Relaxed crystal structures

HfInGa2 (P4/mmm), relaxed in r2SCAN:
{"group": "P4/mmm", "cell": {"a": 3.012, "c": 8.982}, "sites": [["Hf", "1a", 0, 0, 0], ["In", "1b", 0, 0, 0.5], ["Ga", "2h", 0.5, 0.5, 0.2184]]}

HfInGa2 (I4/mmm), relaxed in r2SCAN:
{"group": "I4/mmm", "cell": {"a": 4.068, "c": 9.053}, "sites": [["Hf", "2a", 0, 0, 0], ["In", "2b", 0, 0, 0.5], ["Ga", "4d", 0, 0.5, 0.25]]}

HfInGa2 (I4/mmm), relaxed in r2SCAN:
{"group": "I4/mmm", "cell": {"a": 4.064, "c": 17.863}, "sites": [["Hf", "4e", 0, 0, 0.1112], ["Ga", "4e", 0, 0, 0.3858], ["Ga", "4c", 0, 0.5, 0], ["In", "4d", 0, 0.5, 0.25]]}

HfInGa2 (I4/mmm), relaxed in r2SCAN:
{"group": "I4/mmm", "cell": {"a": 4.155, "c": 17.304}, "sites": [["Hf", "4e", 0, 0, 0.1151], ["In", "4e", 0, 0, 0.3745], ["Ga", "4c", 0, 0.5, 0], ["Ga", "4d", 0, 0.5, 0.25]]}

HfInGa2 (P-4m2), relaxed in r2SCAN:
{"group": "P-4m2", "cell": {"a": 4.086, "c": 27.788}, "sites": [["Ga", "2g", 0, 0.5, -0.0007], ["Hf", "2e", 0, 0, 0.068], ["Ga", "2f", 0.5, 0.5, 0.08], ["Ga", "2g", 0.5, 0, 0.146], ["Hf", "2g", 0, 0.5, 0.1586], ["Ga", "2e", 0, 0, 0.2269], ["Ga", "2f", 0.5, 0.5, 0.2263], ["Hf", "2g", 0, 0.5, 0.2963], ["Ga", "2g", 0.5, 0, 0.3015], ["In", "2e", 0, 0, 0.3859], ["In", "2f", 0.5, 0.5, 0.3861], ["In", "2g", 0.5, 0, 0.4757]]}

HfInGa2 (I-4m2), relaxed in r2SCAN:
{"group": "I-4m2", "cell": {"a": 4.088, "c": 55.217}, "sites": [["Ga", "4f", 0, 0.5, -0.0004], ["Hf", "4e", 0, 0, 0.0342], ["Ga", "4e", 0, 0, 0.4599], ["Ga", "4f", 0, 0.5, -0.0736], ["Hf", "4f", 0, 0.5, 0.0797], ["Ga", "4e", 0, 0, 0.1141], ["Ga", "4e", 0, 0, 0.3861], ["Hf", "4f", 0, 0.5, 0.1489], ["Ga", "4f", 0, 0.5, -0.152], ["In", "4e", 0, 0, 0.1925], ["In", "4e", 0, 0, 0.3035], ["In", "4e", 0, 0, 0.2462]]}

HfInGa2 (Cmcm), relaxed in r2SCAN:
{"group": "Cmcm", "cell": {"a": 4.05, "b": 191.313, "c": 4.035}, "sites": [["Hf", "4c", 0, 0.0066, 0.25], ["Hf", "4c", 0, 0.0265, 0.25], ["Ga", "4c", 0, 0.4952, 0.25], ["Ga", "4c", 0, 0.4717, 0.25], ["Ga", "4c", 0, 0.5164, 0.25], ["Ga", "4c", 0, 0.9834, 0.25], ["Hf", "4c", 0, 0.5397, 0.25], ["Hf", "4c", 0, 0.5596, 0.25], ["Ga", "4c", 0, 0.9621, 0.25], ["Ga", "4c", 0, 0.9386, 0.25], ["Ga", "4c", 0, 0.0497, 0.25], ["Ga", "4c", 0, 0.4505, 0.25], ["Hf", "4c", 0, 0.4272, 0.25], ["Hf", "4c", 0, 0.4073, 0.25], ["Ga", "4c", 0, 0.071, 0.25], ["Ga", "4c", 0, 0.0945, 0.25], ["Ga", "4c", 0, 0.5828, 0.25], ["Ga", "4c", 0, 0.9174, 0.25], ["Hf", "4c", 0, 0.8941, 0.25], ["Hf", "4c", 0, 0.8742, 0.25], ["Ga", "4c", 0, 0.6041, 0.25], ["Ga", "4c", 0, 0.6276, 0.25], ["Ga", "4c", 0, 0.1157, 0.25], ["Ga", "4c", 0, 0.3841, 0.25], ["Hf", "4c", 0, 0.1391, 0.25], ["Hf", "4c", 0, 0.1593, 0.25], ["Ga", "4c", 0, 0.3628, 0.25], ["Ga", "4c", 0, 0.34, 0.25], ["Ga", "4c", 0, 0.649, 0.25], ["Ga", "4c", 0, 0.8509, 0.25], ["In", "4c", 0, 0.6725, 0.25], ["In", "4c", 0, 0.8276, 0.25], ["In", "4c", 0, 0.3146, 0.25], ["In", "4c", 0, 0.1939, 0.25], ["In", "4c", 0, 0.297, 0.25], ["In", "4c", 0, 0.2114, 0.25], ["In", "4c", 0, 0.2799, 0.25], ["In", "4c", 0, 0.2284, 0.25], ["In", "4c", 0, 0.2629, 0.25], ["In", "4c", 0, 0.2456, 0.25]]}

HfInGa2 (P4/mmm), relaxed in r2SCAN:
{"group": "P4/mmm", "cell": {"a": 4.105, "c": 8.861}, "sites": [["Hf", "2g", 0, 0, 0.2186], ["Ga", "2h", 0.5, 0.5, 0.2341], ["Ga", "2f", 0, 0.5, 0], ["In", "2e", 0, 0.5, 0.5]]}

HfInGa2 (Cmcm), relaxed in r2SCAN:
{"group": "Cmcm", "cell": {"a": 4.14, "b": 35.934, "c": 4.082}, "sites": [["Hf", "4c", 0, 0.035, 0.25], ["Hf", "4c", 0, 0.1415, 0.25], ["Ga", "4c", 0, 0.4748, 0.25], ["Ga", "4c", 0, 0.3555, 0.25], ["Ga", "4c", 0, 0.5871, 0.25], ["Ga", "4c", 0, 0.9124, 0.25], ["In", "4c", 0, 0.7092, 0.25], ["In", "4c", 0, 0.7916, 0.25]]}

HfInGa2 (P2/m), relaxed in r2SCAN:
{"group": "P2/m", "cell": {"a": 7.934, "b": 4.067, "c": 19.594, "beta": 95.82}, "sites": [["Hf", "2m", 0.0577, 0, 0.2321], ["Hf", "2m", 0.1085, 0, 0.4341], ["Hf", "2m", 0.3911, 0, 0.5655], ["Hf", "2m", 0.4398, 0, 0.7591], ["In", "2m", 0.2699, 0, 0.8874], ["In", "2m", 0.326, 0, 0.1128], ["In", "2n", 0.0259, 0.5, 0.1043], ["In", "2n", 0.3069, 0.5, 1.0001], ["Ga", "2m", 0.1626, 0, 0.6645], ["Ga", "2m", 0.3303, 0, 0.3354], ["Ga", "2n", 0.0837, 0.5, 0.3338], ["Ga", "2n", 0.1368, 0.5, 0.5462], ["Ga", "2n", 0.1987, 0.5, 0.7749], ["Ga", "2n", 0.3111, 0.5, 0.2251], ["Ga", "2n", 0.3632, 0.5, 0.4528], ["Ga", "2n", 0.4159, 0.5, 0.6617]]}

HfInGa2 (Pmm2), no spin, relaxed in r2SCAN:
{"group": "Pmm2", "cell": {"a": 8.037, "b": 4.025, "c": 48.695}, "sites": [["Hf", "2f", 0.2499, 0.5, 0.0397], ["Hf", "2f", 0.2501, 0.5, 0.9611], ["Ga", "1a", 0, 0, 0.0467], ["Ga", "1c", 0.5, 0, 0.0467], ["Ga", "1a", 0, 0, 0.9543], ["Ga", "1c", 0.5, 0, 0.9542], ["Ga", "2e", 0.25, 0, 0.0008], ["Ga", "1b", 0, 0.5, 0], ["Ga", "1d", 0.5, 0.5, 0], ["Hf", "1b", 0, 0.5, 0.0916], ["Hf", "1d", 0.5, 0.5, 0.0916], ["Hf", "1b", 0, 0.5, 0.1702], ["Hf", "1d", 0.5, 0.5, 0.1701], ["Ga", "2e", 0.25, 0, 0.0847], ["Ga", "2e", 0.2499, 0, 0.1773], ["Ga", "1a", 0, 0, 0.1306], ["Ga", "1c", 0.5, 0, 0.1305], ["Ga", "2f", 0.2499, 0.5, 0.1314], ["Hf", "2e", 0.2498, 0, 0.9092], ["Hf", "2e", 0.2498, 0, 0.8307], ["Ga", "1b", 0, 0.5, 0.9161], ["Ga", "1d", 0.5, 0.5, 0.9161], ["Ga", "1b", 0, 0.5, 0.8234], ["Ga", "1d", 0.5, 0.5, 0.8238], ["Ga", "1a", 0, 0, 0.8703], ["Ga", "1c", 0.5, 0, 0.8703], ["Ga", "2f", 0.2503, 0.5, 0.8695], ["Hf", "1a", 0, 0, 0.2224], ["Hf", "1c", 0.5, 0, 0.2221], ["Hf", "1a", 0, 0, 0.3022], ["Hf", "1c", 0.5, 0, 0.3005], ["Ga", "2f", 0.2497, 0.5, 0.2152], ["Ga", "2f", 0.256, 0.5, 0.3064], ["Ga", "2e", 0.2487, 0, 0.2616], ["Ga", "1b", 0, 0.5, 0.2625], ["Ga", "1d", 0.5, 0.5, 0.2613], ["Hf", "1a", 0, 0, 0.7785], ["Hf", "1c", 0.5, 0, 0.7788], ["Hf", "1a", 0, 0, 0.6984], ["Hf", "1c", 0.5, 0, 0.7006], ["Ga", "2f", 0.25, 0.5, 0.7857], ["Ga", "2f", 0.2559, 0.5, 0.6945], ["Ga", "2e", 0.2481, 0, 0.7389], ["Ga", "1b", 0, 0.5, 0.7385], ["Ga", "1d", 0.5, 0.5, 0.7399], ["In", "1b", 0, 0.5, 0.3508], ["In", "2e", 0.3017, 0, 0.3528], ["In", "2f", 0.2314, 0.5, 0.4002], ["In", "1a", 0, 0, 0.4323], ["In", "1c", 0.5, 0, 0.4237], ["In", "2f", 0.2947, 0.5, 0.4674], ["In", "1a", 0, 0, 0.4945], ["In", "1c", 0.5, 0, 0.5129], ["In", "2f", 0.2186, 0.5, 0.5336], ["In", "1c", 0.5, 0, 0.5774], ["In", "1a", 0, 0, 0.5704], ["In", "2f", 0.241, 0.5, 0.6011], ["In", "2e", 0.3023, 0, 0.6484], ["In", "1b", 0, 0.5, 0.6495]]}
